Relaxed structures: amorphous Si52Al37Mg11 oxide

A learned potential made each cell by melting and quenching, and DFT then relaxed it at 0 K.

A cell of the glass, with its volume free (Al14Mg4O63Si19), relaxed in r2SCAN+rVV10:
100
Lattice="10.8333 0 0 0 10.8333 0 0 0 10.8333" pbc="T T T"
O 2.867 5.943 0.108
O 0.013 1.714 0.245
O 4.3 1.682 0.24
O 8.765 7.39 0.224
O 2.038 9.156 0.279
O 9.073 3.966 0.4
O 1.333 3.639 0.692
O 6 3.54 0.943
O 9.681 9.777 0.982
Si 2.315 4.886 1.2
O 6.177 8.654 1.303
Si 1.056 2.136 1.434
Al 7.7 3.997 1.401
Mg 1.866 7.673 1.393
O 2.118 0.973 1.563
Al 3.843 0.933 1.71
Al 8.397 6.77 1.779
O 3.436 4.184 2.04
O 7.179 5.6 2.005
O 1.223 5.821 1.997
Al 5.009 3.672 2.479
O 3.367 7.661 2.505
O 4.258 10.275 2.483
O 0.236 7.996 2.652
Si 6.737 9.124 2.714
Al 9.775 9.276 2.731
O 8.189 8.331 2.774
O 4.788 1.957 2.92
O 0.607 2.532 2.921
O 9.5 5.956 2.917
O 6.894 10.676 2.89
O 7.741 3.169 2.961
Si 0.184 6.412 3.136
Si 3.966 8.883 3.254
O 9.64 0.029 3.435
Al 5.841 0.873 3.795
O 5.594 8.456 3.753
O 5.496 4.557 3.938
Mg 7.419 5.404 4.011
Si 0.36 2.197 4.484
Si 8.108 2.771 4.471
O 0.703 5.912 4.572
O 3.235 9.281 4.646
O 9.632 2.411 4.716
O 7.127 1.536 4.912
O 3.08 4.89 4.861
O 9.959 8.967 4.906
O 0.642 0.666 5.029
Si 10.069 10.611 4.975
O 7.527 6.929 5.211
O 5.248 0.108 5.263
O 1.13 3.306 5.345
Si 4.637 4.933 5.267
O 7.841 4.077 5.385
Si 1.588 4.846 5.439
Al 6.029 7.912 5.497
O 4.914 6.474 5.71
O 7.255 9.296 5.694
Al 8.632 8.173 5.806
Si 4.026 10.038 5.875
Al 7.004 0.145 6.154
O 9.136 0.285 6.281
O 4.926 3.945 6.528
O 4.779 8.769 6.597
O 3.04 0.095 6.699
O 1.592 5.349 6.983
Al 8.366 4.245 7.086
O 9.779 5.246 7.063
Mg 3.723 7.193 7.196
O 0.778 9.254 7.332
O 9.18 8.068 7.417
O 8.883 2.64 7.521
Si 9.639 1.246 7.649
Al 1.578 10.811 7.578
O 0.403 1.251 7.678
O 6.589 0.383 7.767
Si 5.42 4.418 8.032
O 6.969 4.802 7.962
Si 0.242 5.387 7.986
Si 10.586 8.304 8.122
O 4.375 5.661 8.368
O 0.393 6.888 8.606
O 9.127 0.511 8.994
O 3.197 7.98 9.002
O 0.292 4.269 9.131
Al 7.416 0.397 9.237
O 5.164 3.329 9.211
O 2.199 10.629 9.225
O 10.232 9.064 9.56
Al 4.037 6.587 9.807
Si 3.042 9.394 9.861
O 5.608 7.275 10.104
O 7.434 9.474 10.064
O 4.642 9.732 10.238
O 6.853 1.538 10.381
Si 5.569 2.472 10.526
Al 10.5 3.427 10.479
Si 5.92 8.759 10.567
Si 9.003 8.903 10.619
Mg 0.538 10.567 10.601

A cell of the glass, with its volume free (Al14Mg4O65Si20), relaxed in r2SCAN+rVV10:
103
Lattice="11.0413 0 0 0 11.0413 0 0 0 11.0413" pbc="T T T"
O 7.889 3.154 0.085
O 6.357 5.55 0.086
O 6.734 0.412 0.204
O 2.014 5.161 0.35
O 3.165 11 0.548
Mg 9.502 2.034 0.684
Si 0.729 4.293 0.804
O 1.179 7.537 0.841
Al 10.558 7.145 0.911
O 3.872 7.18 0.935
O 5.295 9.458 1.034
Al 6.865 4.244 1.072
Si 2.381 6.557 1.183
O 10.545 5.309 1.317
Al 6.439 1.378 1.593
O 5.76 2.997 1.64
Si 4.851 8.122 1.841
O 1.233 3.523 2.14
Al 3.842 10.704 2.12
O 8.124 1.556 2.206
O 11.024 1.224 2.257
O 7.727 5.1 2.406
O 0.142 9.406 2.445
O 9.688 7.303 2.494
O 6.072 7.477 2.631
O 5.233 0.643 2.671
Al 9.445 5.455 2.821
O 2.34 6.135 2.768
O 4.821 5.127 2.87
O 3.851 9.019 2.852
Mg 4.384 3.183 3.046
Al 0.788 10.866 3.047
Si 0.323 2.602 3.096
O 9.816 3.298 3.119
O 2.512 0.335 3.18
Al 6.356 5.911 3.338
Si 10.186 8.582 3.399
Si 8.619 2.214 3.605
Si 3.533 5.697 3.782
O 8.963 9.593 3.782
O 7.336 2.861 4.325
O 9.368 1.141 4.53
O 1.075 2.393 4.464
O 3.206 4.302 4.519
O 9.881 5.561 4.469
Mg 5.485 0.743 4.614
O 4.07 6.936 4.61
Al 3.92 8.63 4.618
Al 2.402 1.31 4.709
O 4.01 2.042 4.748
O 10.872 7.975 4.734
O 0.573 10.771 4.818
O 6.652 5.33 4.937
Si 8.871 10.696 4.983
O 5.203 9.671 5.128
O 7.262 10.982 5.203
O 2.564 9.295 5.337
Si 7.138 3.952 5.607
Si 10.467 6.6 5.55
Al 4.043 3.696 5.986
Si 1.45 10.149 6.03
O 5.816 3.171 6.304
Si 6.269 10.104 6.265
O 9.481 10.099 6.311
O 2.181 0.659 6.444
O 0.648 6.026 6.391
O 8.378 4.015 6.552
O 9.271 7.073 6.614
O 4.197 5.24 6.73
O 5.521 0.369 6.894
O 7.062 8.985 7.022
Al 8.819 8.73 7.144
O 3.669 2.517 7.413
O 1.108 9.48 7.441
Al 5.443 1.948 7.593
Mg 8.785 5.444 7.776
O 3.131 7.578 7.806
Si 2.344 1.609 7.851
Si 3.665 6.009 8.012
Al 0.825 5.795 8.119
O 0.987 2.357 8.181
Si 1.844 8.39 8.464
O 10.493 4.809 8.618
O 2.395 5.181 8.573
O 9.216 8.927 8.792
O 7.316 4.468 8.945
O 0.731 7.346 8.917
O 6.435 2.089 8.98
O 4.994 6.081 8.992
O 7.592 6.84 9.021
O 2.872 0.731 9.069
Al 10.742 3.147 9.053
O 9.169 2.347 9.167
Si 7.693 2.946 9.481
Si 6.451 5.765 9.554
O 2.42 9.282 9.693
O 4.898 10.279 9.683
Si 8.364 8.09 9.82
Si 3.321 10.561 10.05
O 7.148 8.963 10.411
Si 6.083 10.074 10.77
O 0.036 3.18 10.869
O 9.261 7.427 10.935

A cell of the glass, with its volume free (Al14Mg4O63Si19), relaxed in r2SCAN+rVV10:
100
Lattice="10.7732 0 0 0 10.7732 0 0 0 10.7732" pbc="T T T"
Si 8.932 6.332 0.017
O 1.856 0.98 0.419
O 8.086 5.055 0.466
Al 1.752 6.839 0.943
Si 6.648 4.559 0.98
O 1.081 8.492 1.079
O 6.842 0.885 1.333
O 1.494 3.326 1.366
O 5.807 5.868 1.432
O 9.053 7.274 1.355
O 3.399 7.056 1.507
Al 3.694 8.906 1.733
Al 2.5 1.215 2.083
O 6.891 3.444 2.119
O 0.981 5.792 2.068
Si 4.669 6.501 2.421
O 3.486 10.511 2.417
Si 7.279 1.912 2.523
O 3.908 2.169 2.568
Si 0.999 4.286 2.614
Al 0.293 8.731 2.648
O 10.102 10.095 2.71
O 4.956 8.111 2.832
O 8.786 1.695 2.924
Si 8.551 7.207 2.897
O 1.123 1.346 3.16
O 10.277 3.889 3.156
Al 10.214 0.85 3.415
O 8.327 5.691 3.426
O 7.392 8.126 3.433
Al 4.541 0.841 3.637
O 4.397 5.525 3.604
O 1.772 8.518 3.596
O 9.97 7.641 3.651
O 6.303 1.625 3.837
Mg 4.002 3.677 3.852
O 1.96 4.054 3.916
Si 9.207 4.549 4.2
Al 5.959 8.683 4.269
O 5.039 10.198 4.534
Mg 1.455 2.126 4.899
O 8.23 3.563 4.944
O 3.477 1.761 4.984
Si 1.93 8.258 5.144
O 10.213 5.431 5.241
O 10.423 1.042 5.275
Al 9.915 7.141 5.342
Al 6.944 2.418 5.388
O 5.521 3.585 5.492
O 2.567 6.808 5.525
Mg 1.361 5.04 5.651
O 7.135 9.695 5.668
O 5.198 8.137 5.865
O 0.452 8.21 5.925
O 2.604 9.515 5.914
Al 5.463 10.043 6.334
O 7.978 1.396 6.398
O 1.343 3.241 6.403
O 8.627 7.593 6.354
Si 9.479 0.949 6.585
O 5.387 1.078 6.576
Si 3.882 1.657 6.564
Al 3.994 7.099 6.597
Si 8.092 9.03 6.748
Si 5.097 4.117 6.958
O 9.496 9.99 7.003
O 4.577 5.584 7.123
O 2.779 0.781 7.331
O 3.764 3.15 7.347
Si 2.848 9.885 7.504
Al 0.16 8.956 7.554
Al 1.954 3.644 7.932
O 6.25 3.579 7.932
O 1.216 5.279 7.91
O 3.102 7.981 7.905
O 10.075 1.512 8.002
O 4.474 9.861 7.982
O 7.281 9.11 8.127
O 1.434 9.829 8.428
O 10.708 7.573 8.481
Si 0.685 6.285 9.085
Si 6.63 2.911 9.342
O 8.25 2.976 9.341
Al 4.151 8.469 9.261
Si 9.369 1.826 9.443
O 5.57 7.539 9.425
O 2.028 3.066 9.524
Si 6.952 8.325 9.519
O 6.241 1.339 9.598
O 8.159 7.306 9.763
O 1.947 6.56 10.039
O 8.661 0.493 10.071
O 10.288 5.742 10.137
O 10.47 2.316 10.488
O 5.943 3.82 10.49
Mg 1.662 9.871 10.512
Si 7.111 0.362 10.599
O 6.748 9.56 10.577
O 3.523 9.201 10.719
Si 1.268 2.468 10.772

A cell of the glass, with its volume free (Al14Mg4O63Si19), relaxed in r2SCAN+rVV10:
100
Lattice="10.8516 0 0 0 10.8516 0 0 0 10.8516" pbc="T T T"
O 4.678 3.503 0.08
Si 1.449 0.968 0.359
Si 3.078 3.572 0.356
O 5.957 8.076 0.51
O 2.784 1.908 0.632
Si 5.939 2.559 0.624
Si 7.586 7.915 0.682
O 0.044 1.645 0.84
Si 4.701 7.101 0.774
Al 6.848 5.224 0.887
O 1.125 6.452 0.906
O 2.034 10.562 1.19
O 7.027 3.56 1.258
O 7.949 6.489 1.373
O 3.405 7.933 1.352
Mg 1.167 8.702 1.56
O 8.173 9.135 1.557
O 2.634 4.38 1.706
O 5.327 5.914 1.748
Al 3.729 0.666 1.84
O 5.265 1.65 1.8
O 10.8 4.455 2.078
Si 1.324 5.285 2.077
Si 10.348 1.542 2.4
O 4.419 10.066 2.503
O 9.905 0.01 2.566
O 10.436 8.321 2.706
Si 3.634 8.723 2.796
Si 9.203 9.413 2.77
O 9.201 2.56 2.914
Al 9.458 4.487 3.183
O 3.352 1.601 3.29
O 0.79 1.91 3.265
O 1.546 6.218 3.365
O 2.163 8.952 3.442
O 4.488 7.623 3.606
Al 5.292 5.796 3.706
Al 5.07 2.32 3.782
O 5.045 4.074 3.807
Al 0.163 7.133 3.95
O 7.913 4.306 4.053
O 8.412 9.4 4.14
Si 2.016 1.622 4.237
O 9.829 5.894 4.196
O 6.621 1.597 4.313
Al 8.033 2.578 4.351
O 6.613 6.81 4.545
O 1.743 0.299 5.096
Al 7.476 8.334 5.096
O 2.292 2.898 5.211
Al 1.759 9.406 5.214
Mg 8.203 5.767 5.333
Al 4.88 7.944 5.309
O 0.403 8.242 5.332
O 4.458 1.469 5.557
O 4.37 6.24 5.596
O 6.061 9.189 5.681
O 9.02 2.467 5.752
Mg 6.092 0.385 5.934
O 3.445 8.9 5.864
O 8.587 7.537 6.138
Si 3.483 2.494 6.285
O 4.392 3.76 6.647
Al 10.183 7.886 6.734
Si 4.534 5.311 6.882
Al 9.835 2.399 7.202
O 10.788 6.303 7.181
O 1.582 9.639 7.22
Si 3.19 9.344 7.456
O 0.046 1.045 7.561
O 2.56 2.195 7.597
O 5.941 5.695 7.568
O 6.795 0.746 7.675
O 10.748 3.819 7.844
O 8.458 5.157 7.788
Al 1.807 0.564 7.874
O 3.26 5.552 7.923
Si 10.05 5.277 8.133
O 3.543 10.759 8.078
Mg 1.871 3.928 8.205
O 9.964 8.833 8.158
O 6.709 3.329 8.306
O 3.807 8.097 8.288
Si 6.995 4.891 8.526
Si 7.171 1.825 8.744
O 8.883 1.979 8.763
Si 3.229 6.78 9.009
Al 10.187 0.806 9.189
O 1.687 7.024 9.302
O 1.145 0.699 9.645
O 10.276 5.714 9.702
Si 9.525 8.938 9.676
O 2.141 4.029 10.034
O 6.88 5.39 10.014
O 8.203 8.083 10.037
O 9.442 10.465 10.131
O 6.585 1.664 10.274
O 4.125 6.41 10.282
Si 0.48 6.759 10.327
O 10.744 8.264 10.637

A cell of the glass, with its volume free (Al14Mg4O65Si20), relaxed in r2SCAN+rVV10:
103
Lattice="10.854 0 0 0 10.854 0 0 0 10.854" pbc="T T T"
O 2.373 3.367 0.045
Si 10.226 5.048 0.107
O 7.733 8.996 0.146
O 6.212 0.23 0.307
O 3.067 6.729 0.281
O 3.89 1.193 0.357
O 9.604 3.566 0.364
Al 6.134 5.578 0.451
O 8.711 0.8 0.617
O 5.596 7.378 0.745
O 0.549 0.133 0.802
Si 7.626 10.508 0.863
O 7.739 5.561 1.129
Al 2.884 2.356 1.327
Al 5.41 1.36 1.352
Al 8.727 2.379 1.394
O 6.817 2.712 1.613
O 10.253 5.758 1.585
O 4.447 2.857 2.006
O 5.477 5.235 2.187
Si 8.791 5.672 2.317
Al 4.77 6.973 2.356
O 10.151 9.162 2.488
O 7.402 10.252 2.453
Al 0.517 10.451 2.461
O 4.724 0.178 2.584
O 2.095 1.517 2.573
Si 5.758 3.641 2.61
O 9.368 2.037 3.01
O 2.024 9.735 3.043
O 3.276 6.721 3.139
O 8.645 7.076 3.216
Al 5.913 9.894 3.223
Al 3.066 0.265 3.268
O 8.493 4.486 3.341
O 5.665 8.153 3.332
Si 9.662 8.292 3.699
O 0.046 0.197 4.139
O 5.997 3.216 4.095
Si 9.864 1.41 4.373
Mg 7.085 7.508 4.49
Si 2.886 6.477 4.682
O 10.82 7.858 4.743
O 8.481 8.944 4.762
O 1.559 5.618 4.888
Mg 1.443 9.316 4.886
O 5.934 10.56 4.856
O 3.298 0.224 4.999
Mg 6.668 1.776 5.119
Al 8.219 4.609 5.061
O 8.457 0.74 5.151
O 6.811 5.698 5.159
O 4.185 5.777 5.407
O 10.442 2.456 5.511
O 2.748 7.901 5.51
Al 0.165 6.292 5.723
O 9.556 5.4 5.751
Si 4.626 10.753 5.833
Si 8.536 10.128 5.896
O 7.663 3.245 6.106
Si 5.569 5.954 6.168
O 5.955 7.58 6.444
O 5.237 1.3 6.542
O 9.93 10.168 6.657
O 1.535 9.631 6.949
O 4.352 9.63 6.909
O 7.389 9.761 6.981
Si 10.714 2.516 7.111
Al 2.961 8.587 7.129
O 0.639 6.574 7.374
O 0.772 1.212 7.534
O 5.538 5.154 7.535
Si 6.821 8.366 7.598
Si 0.341 10.471 7.592
Si 7.905 3.168 7.705
O 0.788 3.636 7.837
O 9.308 2.389 7.92
O 8.119 7.367 7.862
Si 5.232 1.696 8.125
O 7.991 4.639 8.332
O 6.688 2.347 8.422
O 4.063 2.784 8.416
Al 1.115 5.32 8.387
Al 4.473 4.507 8.7
O 3.089 7.843 8.677
O 2.825 5.058 8.786
O 4.829 0.379 8.932
Si 8.226 6.112 8.894
Mg 2.12 2.451 9.026
O 6.056 8.643 9
O 10.743 10.211 9.115
O 2.26 0.242 9.622
O 9.491 6.016 9.843
O 6.95 6.508 9.876
Si 3.842 10.841 10.138
O 0.843 5.223 10.222
Si 2.881 8.071 10.253
Si 0.952 10.239 10.335
O 4.864 4.762 10.388
Si 6.554 8.059 10.439
Al 2.694 5.092 10.592
O 1.424 8.714 10.573
O 3.917 9.321 10.684
